Relaxed structures from a DFT study of these cases:
- W on In's site with added H near the interface of amorphous Al2O3 on bixbyite In2O3(001)
- W on In's site near the interface of amorphous Al2O3 on bixbyite In2O3(001)

They can include metastable forms and reference structures, such as a clean host or a free molecule. Learned potentials proposed many of the starting structures, and made any amorphous part.

A periodic cell (Al44HIn47O138W, charge +1, net moment 1 μB), relaxed in r2SCAN:
231
Lattice="10.1571 0 0 0 10.1571 0 0 0 26.5713" pbc="T T T"
O 6.485 4.031 0.133
O 1.965 4.536 0.275
O 3.877 9.485 0.35
In 2.679 7.78 0.942
In 7.876 2.702 1.114
In 0.081 4.974 1.072
In 7.597 7.763 1.131
In 0.212 9.841 1.058
In 5.291 0.584 1.243
In 2.703 2.798 1.228
In 5.341 5.439 1.25
O 9.315 1.248 2.1
O 1.191 6.444 2.147
O 6.307 9.105 2.133
O 4.195 4.046 2.238
O 4.001 6.801 2.334
O 1.714 9.177 2.415
O 3.658 1.348 2.548
O 8.741 4.142 2.489
O 6.789 6.347 2.524
O 9.068 8.665 2.471
O 6.502 1.749 2.628
O 1.371 3.636 2.685
In 7.823 0.13 3.314
In 2.647 5.253 3.307
In 0.474 7.77 3.645
In 9.971 2.683 3.676
In 5.514 7.768 3.656
In 4.909 2.683 3.758
In 2.654 0.166 3.983
In 7.786 5.232 4.055
O 1.338 1.716 4.846
O 6.433 3.687 4.825
O 9.105 6.813 4.818
O 4.001 8.735 4.755
O 8.734 1.277 4.875
O 3.639 4.146 4.92
O 1.724 6.356 4.892
O 6.788 9.204 4.856
O 6.316 6.449 5.24
O 1.244 9.118 5.213
O 4.087 1.347 5.287
O 9.202 4.037 5.281
In 0.142 0.503 6.216
In 2.673 2.713 6.23
In 7.758 2.693 6.221
In 5.202 4.91 6.224
In 0.153 5.59 6.224
In 2.671 7.788 6.202
In 7.752 7.793 6.197
In 5.221 9.972 6.195
O 6.324 1.36 7.192
O 4.097 6.452 7.201
O 9.182 9.132 7.184
O 1.255 4.06 7.268
O 6.763 4.126 7.543
O 3.638 9.212 7.545
O 1.698 1.293 7.596
O 8.733 6.397 7.59
O 6.408 8.749 7.625
O 9.088 1.728 7.663
O 3.991 3.675 7.702
O 1.339 6.826 7.654
In 7.744 0.148 8.405
In 2.677 5.266 8.43
In 4.87 7.801 8.745
In 9.959 7.791 8.748
In 0.464 2.697 8.762
In 5.551 2.696 8.766
In 2.682 0.172 9.097
In 7.711 5.266 9.051
O 9.074 3.776 9.8
O 6.797 1.267 9.945
O 4.002 1.743 9.946
O 6.439 6.836 9.856
O 1.319 8.761 9.893
O 8.719 9.144 9.944
O 3.644 6.372 9.959
O 1.625 4.234 10.094
O 6.347 4.056 10.296
O 4.087 9.151 10.314
O 1.254 1.369 10.359
O 9.284 6.272 10.427
In 5.187 0.531 11.335
In 7.77 2.711 11.251
H 0.108 3.129 11.298
W 0.119 4.794 11.296
In 5.243 5.593 11.283
In 2.68 7.809 11.276
In 7.721 7.787 11.319
In 0.118 9.984 11.32
In 2.674 2.672 11.388
O 4.13 4.029 12.175
O 6.276 9.135 12.246
O 1.158 6.315 12.27
O 9.161 1.385 12.389
O 8.809 4.226 12.54
O 6.417 1.832 12.63
O 6.792 6.35 12.611
O 4.014 6.884 12.674
O 9.1 8.763 12.651
O 1.681 9.127 12.665
O 1.358 3.751 12.795
O 3.601 1.295 12.854
In 2.754 5.298 13.397
In 7.658 0.139 13.453
In 0.409 7.696 13.81
In 4.915 2.733 13.876
In 10.013 2.712 13.94
In 5.506 7.746 13.95
In 7.861 5.325 14.164
In 2.558 0.032 14.297
O 3.829 4.26 14.818
O 8.909 6.99 14.867
O 6.981 8.956 14.893
O 4.161 9.029 15.009
O 1.071 1.401 15.07
O 6.722 3.573 15.075
O 8.686 1.139 15.201
O 5.81 1.228 15.19
O 2.106 6.311 15.215
O 9.343 4.182 15.284
O 6.093 6.14 15.251
O 1.096 8.905 15.439
Al 7.25 2.001 15.792
Al 8.005 8.079 15.965
Al 4.784 0.13 16.095
Al 10.141 0.17 16.102
O 3.349 1.163 16.247
Al 6.03 4.738 16.267
Al 3.054 4.916 16.29
O 1.59 3.864 16.383
Al 1.926 2.09 16.733
Al 0.043 4.771 16.707
Al 1.667 7.303 16.671
O 9.137 9.068 16.933
O 4.632 4.083 17.121
O 0.106 6.5 17.182
O 7.477 4.867 17.383
O 7.068 7.59 17.359
O 0.64 1.077 17.529
O 7.295 2.058 17.55
O 2.847 6.119 17.619
O 5.585 9.887 17.582
O 1.463 8.5 18.022
O 9.766 3.924 18.295
Al 8.002 3.458 18.422
Al 7.601 6.309 18.407
Al 9.866 8.141 18.377
O 2.452 2.789 18.451
Al 4.176 3.198 18.569
Al 5.859 8.285 18.583
Al 6.512 0.806 18.72
O 4.141 7.988 18.965
Al 0.761 0.71 19.277
Al 1.095 3.595 19.35
O 5.011 1.806 19.374
Al 3.352 6.217 19.393
O 6.215 6.589 19.397
Al 2.605 8.719 19.352
O 8.911 6.949 19.452
O 6.821 9.401 19.603
O 9.745 9.54 19.612
O 6.933 3.915 19.718
O 4.285 4.567 19.658
O 2.464 0.273 19.757
O 7.72 1.451 20.025
O 0.307 2.2 20.166
O 1.875 4.891 20.241
O 2.109 7.329 20.297
Al 5.949 5.322 20.603
Al 8.239 9.838 20.665
Al 3.943 1.016 20.776
Al 6.503 2.571 20.918
O 4.298 6.27 21.214
Al 8.576 6.787 21.262
Al 3.706 4.246 21.428
O 3.111 2.484 21.509
Al 9.283 2.277 21.572
Al 1.667 6.172 21.639
O 5.551 1.228 21.732
O 7.316 5.683 21.739
O 5.461 3.948 21.79
O 7.908 8.376 21.801
O 3.747 9.504 21.771
O 9.18 0.545 22.015
O 10.06 6.122 22.007
O 7.774 2.956 22.102
Al 4 7.726 22.196
O 0.165 3.398 22.509
O 2.506 4.685 22.69
Al 1.844 2.867 22.821
O 1.501 0.984 22.945
O 2.408 7.36 22.86
Al 6.95 4.241 23.087
Al 2.944 0.005 23.202
Al 6.954 8.3 23.345
Al 0.014 0.086 23.4
Al 9.967 4.962 23.408
Al 5.743 1.194 23.478
O 5.229 7.746 23.492
O 0.12 8.582 23.955
O 6.912 10.028 23.981
O 4.119 0.932 24.122
O 6.178 2.737 24.166
O 8.443 4.675 24.174
O 6.131 5.396 24.173
O 7.959 7.381 24.44
Al 1.765 7.716 24.536
O 1.672 3.164 24.605
O 0.863 5.887 24.567
O 2.505 9.362 24.658
O 9.501 1.067 24.782
Al 4.842 6.373 24.888
Al 2.338 4.885 25.157
O 4.12 4.599 25.317
Al 7.5 5.801 25.262
Al 7.935 0.362 25.375
O 3.144 6.824 25.449
Al 9.46 7.78 25.394
Al 0.477 2.263 25.572
Al 5.28 3.282 25.575
Al 3.238 0.484 25.748
O 6.03 6.746 26.292
O 0.885 8.085 26.33
O 8.62 9.157 26.309
O 4.23 2.02 26.435
O 1.601 1.183 26.53
O 6.954 1.179 26.523
O 8.799 6.347 26.547
O 9.6 3.233 26.565

A periodic cell (Al44HIn47O138W, net moment 2 μB), relaxed in r2SCAN:
231
Lattice="10.1571 0 0 0 10.1571 0 0 0 26.5713" pbc="T T T"
O 6.493 4.041 0.113
O 1.962 4.526 0.262
O 3.881 9.481 0.337
In 2.678 7.778 0.945
In 7.876 2.702 1.112
In 0.086 4.968 1.08
In 7.604 7.761 1.135
In 0.213 9.84 1.059
In 5.291 0.58 1.242
In 2.706 2.796 1.23
In 5.35 5.44 1.256
O 9.315 1.25 2.086
O 1.197 6.447 2.137
O 6.31 9.104 2.125
O 4.2 4.041 2.228
O 4.006 6.8 2.325
O 1.719 9.177 2.402
O 3.66 1.345 2.538
O 8.739 4.142 2.48
O 6.796 6.346 2.519
O 9.074 8.665 2.461
O 6.504 1.75 2.615
O 1.368 3.642 2.673
In 7.825 0.13 3.316
In 2.654 5.254 3.311
In 0.477 7.768 3.647
In 9.974 2.683 3.678
In 5.517 7.769 3.661
In 4.913 2.682 3.758
In 2.658 0.165 3.983
In 7.79 5.23 4.058
O 4 8.736 4.748
O 1.343 1.716 4.835
O 6.437 3.686 4.82
O 9.107 6.812 4.812
O 6.789 9.203 4.85
O 8.738 1.276 4.868
O 3.644 4.145 4.912
O 1.726 6.356 4.886
O 6.319 6.448 5.234
O 1.245 9.117 5.203
O 4.091 1.347 5.278
O 9.207 4.035 5.273
In 0.146 0.5 6.215
In 2.676 2.712 6.23
In 7.76 2.692 6.222
In 5.205 4.911 6.226
In 0.157 5.588 6.226
In 2.674 7.789 6.203
In 7.755 7.793 6.198
In 5.223 9.973 6.197
O 6.324 1.361 7.193
O 4.101 6.453 7.2
O 9.186 9.129 7.184
O 1.259 4.059 7.264
O 6.766 4.127 7.542
O 3.642 9.214 7.543
O 1.7 1.291 7.589
O 8.739 6.393 7.588
O 6.413 8.748 7.622
O 9.089 1.727 7.658
O 3.994 3.675 7.699
O 1.345 6.827 7.652
In 7.747 0.147 8.406
In 2.68 5.266 8.43
In 4.874 7.801 8.745
In 9.965 7.792 8.748
In 0.463 2.696 8.758
In 5.552 2.696 8.767
In 2.685 0.174 9.095
In 7.715 5.265 9.051
O 9.077 3.779 9.805
O 6.442 6.834 9.859
O 1.322 8.763 9.898
O 8.719 9.143 9.948
O 6.801 1.266 9.952
O 4.004 1.746 9.953
O 3.648 6.369 9.965
O 1.625 4.243 10.104
O 6.352 4.055 10.302
O 4.091 9.15 10.316
O 1.256 1.373 10.359
O 9.284 6.273 10.436
In 5.192 0.531 11.331
In 7.777 2.712 11.253
H 0.106 3.134 11.307
W 0.122 4.797 11.299
In 5.245 5.593 11.282
In 2.681 7.81 11.275
In 7.721 7.786 11.316
In 0.117 9.989 11.315
In 2.672 2.672 11.389
O 4.132 4.029 12.183
O 1.152 6.32 12.291
O 6.272 9.132 12.257
O 9.166 1.386 12.401
O 6.423 1.832 12.639
O 8.814 4.22 12.562
O 6.791 6.353 12.62
O 4.012 6.887 12.683
O 9.094 8.768 12.658
O 1.678 9.13 12.673
O 1.363 3.752 12.807
O 3.602 1.298 12.868
In 7.66 0.14 13.45
In 2.756 5.301 13.398
In 0.4 7.704 13.804
In 4.918 2.738 13.87
In 10.012 2.718 13.939
In 5.505 7.753 13.947
In 7.865 5.328 14.165
In 2.558 0.033 14.294
O 3.84 4.272 14.827
O 8.91 6.992 14.884
O 6.975 8.967 14.902
O 4.155 9.029 15.025
O 1.073 1.403 15.084
O 6.725 3.576 15.082
O 8.686 1.135 15.215
O 5.802 1.238 15.205
O 2.113 6.306 15.231
O 9.344 4.181 15.303
O 6.097 6.152 15.262
O 1.097 8.9 15.449
Al 7.25 2.002 15.793
Al 7.999 8.084 15.967
Al 4.78 0.134 16.102
Al 10.138 0.172 16.104
O 3.349 1.165 16.274
Al 6.022 4.741 16.261
Al 3.054 4.928 16.291
O 1.595 3.868 16.399
Al 1.922 2.09 16.735
Al 0.05 4.778 16.712
Al 1.669 7.317 16.666
O 9.136 9.068 16.94
O 4.632 4.087 17.129
O 0.113 6.506 17.196
O 7.468 4.872 17.386
O 7.065 7.599 17.366
O 0.633 1.08 17.535
O 7.297 2.059 17.556
O 2.851 6.128 17.626
O 5.582 9.889 17.589
O 1.464 8.507 18.028
O 9.763 3.931 18.301
Al 7.998 3.467 18.415
Al 7.594 6.313 18.406
Al 9.868 8.135 18.375
O 2.448 2.785 18.462
Al 4.171 3.196 18.567
Al 5.855 8.289 18.586
Al 6.514 0.807 18.721
O 4.141 7.993 18.977
Al 0.759 0.707 19.277
O 5.012 1.808 19.378
Al 1.091 3.594 19.35
Al 3.35 6.218 19.395
O 6.209 6.588 19.399
Al 2.602 8.72 19.358
O 8.905 6.948 19.453
O 6.819 9.401 19.608
O 9.744 9.536 19.617
O 6.93 3.911 19.718
O 4.282 4.564 19.66
O 2.461 0.274 19.762
O 7.72 1.446 20.032
O 0.303 2.197 20.166
O 1.87 4.891 20.24
O 2.105 7.328 20.3
Al 5.946 5.318 20.6
Al 8.238 9.834 20.666
Al 3.941 1.015 20.776
Al 6.498 2.567 20.916
O 4.294 6.267 21.214
Al 8.572 6.784 21.261
Al 3.703 4.245 21.426
O 3.109 2.482 21.507
Al 9.275 2.272 21.567
Al 1.663 6.169 21.64
O 5.548 1.225 21.732
O 7.314 5.678 21.734
O 5.457 3.945 21.787
O 7.905 8.372 21.801
O 3.744 9.501 21.767
O 9.177 0.542 22.016
O 10.056 6.118 22.004
O 7.769 2.953 22.101
Al 3.996 7.724 22.196
O 0.158 3.395 22.501
O 2.501 4.683 22.683
Al 1.837 2.864 22.814
O 1.499 0.98 22.935
O 2.404 7.359 22.858
Al 6.946 4.238 23.087
Al 2.94 0.002 23.198
Al 6.952 8.296 23.346
Al 0.013 0.084 23.4
Al 9.961 4.957 23.406
Al 5.742 1.19 23.479
O 5.227 7.748 23.487
O 0.114 8.578 23.947
O 6.913 10.027 23.977
O 4.117 0.928 24.115
O 6.173 2.737 24.159
O 8.437 4.67 24.17
O 6.129 5.398 24.162
O 7.957 7.373 24.434
Al 1.761 7.714 24.539
O 1.668 3.16 24.594
O 0.861 5.88 24.557
O 2.5 9.361 24.653
O 9.502 1.067 24.775
Al 4.838 6.365 24.887
Al 2.336 4.882 25.151
O 4.117 4.592 25.296
Al 7.492 5.793 25.267
Al 7.936 0.362 25.373
O 3.141 6.817 25.438
Al 9.455 7.775 25.391
Al 0.479 2.263 25.571
Al 5.279 3.28 25.572
Al 3.237 0.484 25.746
O 6.026 6.741 26.283
O 0.886 8.076 26.315
O 8.619 9.155 26.3
O 4.23 2.019 26.426
O 1.603 1.181 26.519
O 6.949 1.185 26.509
O 8.798 6.345 26.54
O 9.597 3.235 26.553

A periodic cell (Al44HIn47O138W, charge +4), relaxed in r2SCAN:
231
Lattice="10.1571 0 0 0 10.1571 0 0 0 26.5713" pbc="T T T"
O 9.633 3.229 -0.001
O 6.513 4.029 0.134
O 1.994 4.559 0.311
O 3.89 9.487 0.355
In 2.699 7.784 0.922
In 0.084 4.991 1.041
In 0.228 9.841 1.035
In 7.899 2.704 1.1
In 7.599 7.763 1.104
In 5.311 0.587 1.226
In 2.714 2.789 1.211
In 5.343 5.429 1.222
O 9.336 1.246 2.107
O 6.319 9.107 2.124
O 4.207 4.047 2.242
O 1.184 6.437 2.157
O 4.002 6.796 2.323
O 1.714 9.176 2.419
O 3.671 1.345 2.55
O 8.766 4.142 2.494
O 6.791 6.345 2.516
O 9.066 8.659 2.467
O 6.517 1.751 2.632
O 1.41 3.601 2.71
In 7.834 0.127 3.276
In 2.648 5.25 3.268
In 0.471 7.777 3.615
In 5.515 7.765 3.606
In 4.912 2.681 3.728
In 9.979 2.687 3.654
In 2.648 0.176 3.954
In 7.794 5.236 4.024
O 4.013 8.743 4.724
O 6.425 3.698 4.817
O 9.111 6.822 4.842
O 6.802 9.208 4.846
O 8.728 1.276 4.873
O 1.329 1.727 4.898
O 3.635 4.157 4.933
O 1.729 6.345 4.891
O 6.323 6.456 5.239
O 1.245 9.124 5.218
O 4.075 1.36 5.298
O 9.197 4.039 5.305
In 2.689 7.787 6.13
In 5.24 9.972 6.122
In 0.121 0.502 6.177
In 2.679 2.728 6.21
In 7.729 2.683 6.165
In 5.203 4.918 6.175
In 0.155 5.609 6.189
In 7.742 7.794 6.166
O 6.292 1.357 7.192
O 4.113 6.454 7.19
O 9.156 9.163 7.174
O 1.257 4.106 7.298
O 6.74 4.106 7.548
O 3.677 9.192 7.488
O 1.355 6.877 7.649
O 6.425 8.741 7.619
O 1.652 1.327 7.696
O 9.025 1.746 7.672
O 3.955 3.687 7.735
O 8.755 6.396 7.664
In 7.7 0.155 8.386
In 2.689 5.327 8.381
In 0.377 2.763 8.648
In 5.51 2.689 8.727
In 4.898 7.787 8.696
In 9.983 7.886 8.668
In 2.767 0.142 8.98
In 7.663 5.249 9.016
O 6.716 1.27 9.942
O 6.444 6.821 9.872
O 1.337 8.906 9.863
O 8.697 9.143 9.947
O 3.875 1.76 9.968
O 9.154 3.774 9.958
O 3.621 6.394 9.967
O 1.464 4.402 10.159
O 6.342 4.066 10.306
O 4.13 9.171 10.264
O 9.376 6.373 10.464
O 0.96 1.646 10.562
H 0.278 2.003 11.18
In 7.703 2.694 11.227
W 0.113 5.005 11.301
In 5.213 5.615 11.303
In 2.735 7.893 11.267
In 7.614 7.866 11.338
In 0.067 9.871 11.348
In 5.138 0.561 11.358
In 2.714 2.73 11.452
O 4.083 4.094 12.249
O 1.095 6.333 12.214
O 9.18 1.49 12.327
O 6.205 9.17 12.284
O 8.913 4.404 12.423
O 6.395 1.87 12.642
O 6.768 6.361 12.614
O 1.659 9.128 12.625
O 1.23 3.759 12.658
O 3.97 6.89 12.689
O 9.02 8.784 12.688
O 3.572 1.33 12.864
In 7.582 0.16 13.508
In 2.708 5.354 13.516
In 0.364 7.758 13.927
In 4.886 2.74 13.954
In 9.998 2.724 13.974
In 5.441 7.745 14.023
In 7.794 5.378 14.201
In 2.495 0.071 14.327
O 3.717 4.228 14.888
O 8.829 7.023 14.886
O 6.922 8.957 14.926
O 1.835 6.576 15.006
O 4.1 9.044 15
O 1.059 1.526 15.091
O 6.689 3.577 15.075
O 5.795 1.206 15.168
O 8.65 1.174 15.169
O 9.293 4.218 15.21
O 6 6.088 15.258
O 0.938 9.162 15.323
Al 7.209 2.008 15.803
Al 7.974 8.112 16.007
Al 4.758 0.116 16.105
Al 10.063 0.23 16.13
O 3.336 1.187 16.208
O 1.516 3.865 16.346
Al 6.08 4.731 16.343
Al 3.137 4.586 16.516
Al 1.885 2.072 16.728
Al 10.104 4.715 16.717
Al 1.671 7.098 16.735
O 9.102 9.089 16.966
O 4.725 3.937 17.161
O 0.072 6.423 17.177
O 7.543 4.823 17.397
O 7.054 7.524 17.352
O 7.274 2.028 17.539
O 2.881 5.997 17.545
O 0.626 1.081 17.553
O 5.581 9.849 17.568
O 1.478 8.415 17.942
O 9.759 3.848 18.295
O 2.487 2.856 18.373
Al 7.641 6.279 18.43
Al 9.873 8.154 18.389
Al 8.009 3.362 18.489
Al 5.864 8.235 18.588
Al 6.513 0.76 18.719
Al 4.23 3.124 18.654
O 4.135 7.912 18.894
Al 0.777 0.705 19.312
Al 1.107 3.597 19.349
Al 2.618 8.691 19.292
O 5.013 1.716 19.381
Al 3.352 6.176 19.427
O 6.237 6.555 19.395
O 8.939 6.951 19.454
O 6.843 9.368 19.59
O 9.778 9.529 19.615
O 2.486 0.247 19.707
O 6.902 3.888 19.715
O 4.293 4.533 19.675
O 7.738 1.454 19.971
O 0.356 2.202 20.188
O 1.873 4.925 20.18
O 2.12 7.332 20.274
Al 5.978 5.316 20.627
Al 8.258 9.826 20.668
Al 3.98 0.969 20.803
Al 6.548 2.55 20.944
O 4.319 6.265 21.2
Al 8.608 6.786 21.278
O 3.149 2.462 21.498
Al 3.764 4.215 21.462
Al 9.351 2.279 21.62
Al 1.686 6.17 21.631
O 5.599 1.207 21.738
O 7.353 5.67 21.737
O 5.502 3.934 21.81
O 7.929 8.373 21.8
O 3.766 9.498 21.766
O 9.206 0.54 22.003
O 10.088 6.115 22.012
O 7.827 2.953 22.095
Al 4.025 7.717 22.199
O 0.211 3.401 22.538
O 2.531 4.675 22.653
Al 1.887 2.863 22.84
O 2.43 7.353 22.848
O 1.522 0.983 22.944
Al 6.991 4.227 23.103
Al 2.96 10.152 23.205
Al 6.977 8.296 23.349
Al 0.036 0.075 23.4
Al 9.999 4.966 23.422
Al 5.767 1.179 23.491
O 5.253 7.737 23.489
O 0.144 8.571 23.951
O 6.936 10.019 23.987
O 4.135 0.931 24.117
O 6.213 2.725 24.167
O 8.474 4.666 24.182
O 6.156 5.384 24.174
O 7.984 7.373 24.438
Al 1.786 7.706 24.525
O 1.72 3.172 24.625
O 0.896 5.885 24.578
O 2.525 9.352 24.659
O 9.525 1.065 24.775
Al 4.87 6.375 24.883
Al 2.369 4.898 25.194
O 4.151 4.603 25.344
Al 7.524 5.795 25.259
Al 7.96 0.362 25.372
O 3.167 6.819 25.445
Al 9.482 7.777 25.389
Al 0.502 2.263 25.562
Al 5.31 3.277 25.572
Al 3.255 0.48 25.744
O 6.054 6.75 26.291
O 0.904 8.082 26.336
O 8.643 9.155 26.307
O 4.253 2.017 26.436
O 1.619 1.18 26.53
O 6.982 1.173 26.53
O 8.818 6.344 26.547

A periodic cell (Al44HIn47O138W, charge +3, net moment 1 μB), relaxed in r2SCAN:
231
Lattice="10.1571 0 0 0 10.1571 0 0 0 26.5713" pbc="T T T"
O 6.503 4.028 0.133
O 1.983 4.547 0.302
O 3.885 9.486 0.356
In 2.691 7.782 0.929
In 0.222 9.842 1.041
In 7.892 2.703 1.105
In 0.082 4.984 1.053
In 7.597 7.763 1.111
In 5.304 0.586 1.233
In 2.71 2.789 1.22
In 5.341 5.431 1.231
O 9.331 1.248 2.105
O 6.314 9.106 2.126
O 4.202 4.045 2.243
O 1.189 6.437 2.151
O 4.001 6.796 2.327
O 1.713 9.178 2.418
O 8.758 4.14 2.491
O 6.789 6.345 2.515
O 9.066 8.664 2.461
O 3.665 1.345 2.554
O 6.51 1.751 2.632
O 1.398 3.608 2.707
In 7.831 0.128 3.287
In 2.648 5.249 3.283
In 0.47 7.776 3.619
In 5.513 7.765 3.621
In 4.909 2.682 3.741
In 9.975 2.685 3.667
In 2.647 0.172 3.968
In 7.789 5.234 4.031
O 4.008 8.741 4.731
O 6.425 3.695 4.823
O 9.105 6.822 4.815
O 6.798 9.205 4.846
O 8.727 1.275 4.873
O 1.329 1.722 4.899
O 3.639 4.153 4.934
O 1.724 6.349 4.889
O 6.315 6.453 5.235
O 1.241 9.122 5.217
O 4.075 1.355 5.299
O 9.196 4.038 5.294
In 2.681 7.783 6.149
In 5.239 9.97 6.141
In 0.12 0.496 6.194
In 2.68 2.724 6.223
In 7.733 2.689 6.184
In 5.207 4.915 6.201
In 0.145 5.612 6.193
In 7.745 7.79 6.173
O 6.297 1.362 7.193
O 4.101 6.45 7.192
O 9.16 9.15 7.186
O 1.256 4.097 7.274
O 3.67 9.191 7.494
O 6.756 4.116 7.561
O 8.738 6.392 7.6
O 6.417 8.745 7.618
O 1.661 1.321 7.698
O 9.041 1.736 7.657
O 3.964 3.685 7.733
O 1.343 6.868 7.653
In 7.707 0.153 8.394
In 2.675 5.315 8.399
In 5.523 2.699 8.746
In 0.386 2.765 8.658
In 4.892 7.782 8.71
In 9.955 7.838 8.705
In 2.757 0.13 8.999
In 7.71 5.256 9.049
O 6.719 1.266 9.943
O 9.134 3.715 9.941
O 6.426 6.823 9.864
O 1.327 8.89 9.868
O 3.885 1.745 9.961
O 3.623 6.39 9.963
O 8.698 9.155 9.952
O 1.493 4.387 10.125
O 6.34 4.06 10.311
O 4.113 9.158 10.278
O 9.257 6.335 10.382
O 0.97 1.626 10.557
H 0.308 2.039 11.156
In 7.714 2.696 11.238
W 0.113 4.955 11.297
In 5.222 5.617 11.296
In 7.663 7.814 11.324
In 2.706 7.858 11.275
In 5.151 0.538 11.357
In 2.725 2.726 11.437
In 0.072 9.875 11.353
O 4.111 4.077 12.229
O 1.147 6.338 12.226
O 9.179 1.461 12.345
O 6.242 9.152 12.265
O 8.9 4.39 12.461
O 6.407 1.852 12.644
O 6.772 6.356 12.619
O 1.669 9.141 12.638
O 1.269 3.712 12.675
O 3.988 6.89 12.684
O 9.049 8.758 12.691
O 3.591 1.32 12.863
In 7.616 0.143 13.485
In 2.699 5.338 13.466
In 4.902 2.743 13.931
In 0.402 7.721 13.905
In 10.011 2.721 13.966
In 5.464 7.743 13.996
In 7.825 5.369 14.188
In 2.514 0.06 14.323
O 3.752 4.259 14.855
O 8.856 7.016 14.89
O 6.936 8.962 14.919
O 1.865 6.526 15.036
O 4.121 9.039 15.002
O 1.064 1.493 15.095
O 6.709 3.575 15.073
O 5.796 1.22 15.181
O 8.665 1.158 15.175
O 9.32 4.208 15.235
O 6.034 6.104 15.26
O 0.993 9.092 15.371
Al 7.226 2.001 15.798
Al 7.984 8.108 15.995
Al 4.769 0.118 16.101
Al 10.093 0.21 16.122
O 3.343 1.178 16.224
Al 6.077 4.731 16.319
O 1.554 3.865 16.361
Al 3.14 4.671 16.453
Al 1.9 2.073 16.735
Al 10.148 4.739 16.712
Al 1.67 7.172 16.709
O 9.113 9.085 16.962
O 4.702 3.97 17.145
O 0.089 6.451 17.189
O 7.526 4.838 17.395
O 7.059 7.547 17.355
O 7.287 2.036 17.542
O 2.878 6.042 17.542
O 0.629 1.079 17.55
O 5.584 9.86 17.573
O 1.478 8.443 17.971
O 9.767 3.872 18.288
O 2.475 2.823 18.406
Al 7.633 6.292 18.422
Al 9.874 8.149 18.386
Al 8.012 3.397 18.462
Al 4.213 3.136 18.629
Al 5.863 8.249 18.585
Al 6.518 0.77 18.72
O 4.137 7.929 18.913
Al 0.774 0.705 19.303
Al 1.104 3.593 19.348
Al 2.618 8.7 19.313
O 5.017 1.741 19.381
Al 3.347 6.184 19.409
O 6.232 6.562 19.395
O 8.932 6.951 19.456
O 6.837 9.373 19.594
O 9.771 9.53 19.618
O 2.482 0.254 19.726
O 6.917 3.891 19.715
O 4.292 4.541 19.662
O 7.733 1.443 19.993
O 0.339 2.201 20.182
O 1.874 4.921 20.182
O 2.121 7.331 20.282
Al 5.973 5.314 20.616
Al 8.253 9.827 20.668
Al 3.97 0.981 20.796
Al 6.536 2.551 20.935
O 4.314 6.259 21.203
Al 8.599 6.785 21.274
Al 3.75 4.226 21.448
O 3.139 2.469 21.499
Al 9.329 2.275 21.606
Al 1.682 6.169 21.631
O 5.583 1.211 21.739
O 7.343 5.67 21.737
O 5.491 3.935 21.799
O 7.923 8.372 21.802
O 3.762 9.496 21.768
O 9.2 0.539 22.009
O 10.081 6.115 22.01
O 7.809 2.949 22.098
Al 4.018 7.715 22.196
O 0.196 3.397 22.528
O 2.519 4.677 22.652
Al 1.875 2.863 22.83
O 1.519 0.981 22.944
O 2.425 7.352 22.852
Al 6.979 4.229 23.097
Al 2.957 10.151 23.204
Al 6.97 8.296 23.349
Al 0.032 0.077 23.401
Al 9.991 4.962 23.417
Al 5.759 1.182 23.489
O 5.245 7.737 23.489
O 0.138 8.572 23.952
O 6.928 10.021 23.986
O 4.13 0.929 24.12
O 6.202 2.728 24.167
O 8.465 4.667 24.178
O 6.149 5.385 24.173
O 7.976 7.374 24.438
Al 1.78 7.707 24.529
O 1.707 3.17 24.616
O 0.888 5.883 24.574
O 2.519 9.353 24.66
O 9.52 1.065 24.777
Al 4.861 6.372 24.884
Al 2.359 4.893 25.188
O 4.14 4.6 25.332
Al 7.517 5.795 25.259
Al 7.953 0.363 25.372
O 3.16 6.818 25.448
Al 9.475 7.778 25.391
Al 0.496 2.264 25.563
Al 5.3 3.277 25.573
Al 3.249 0.48 25.746
O 6.046 6.747 26.29
O 0.898 8.082 26.334
O 8.636 9.155 26.305
O 4.245 2.017 26.437
O 1.613 1.181 26.529
O 6.974 1.174 26.528
O 8.812 6.343 26.546
O 9.622 3.23 26.567
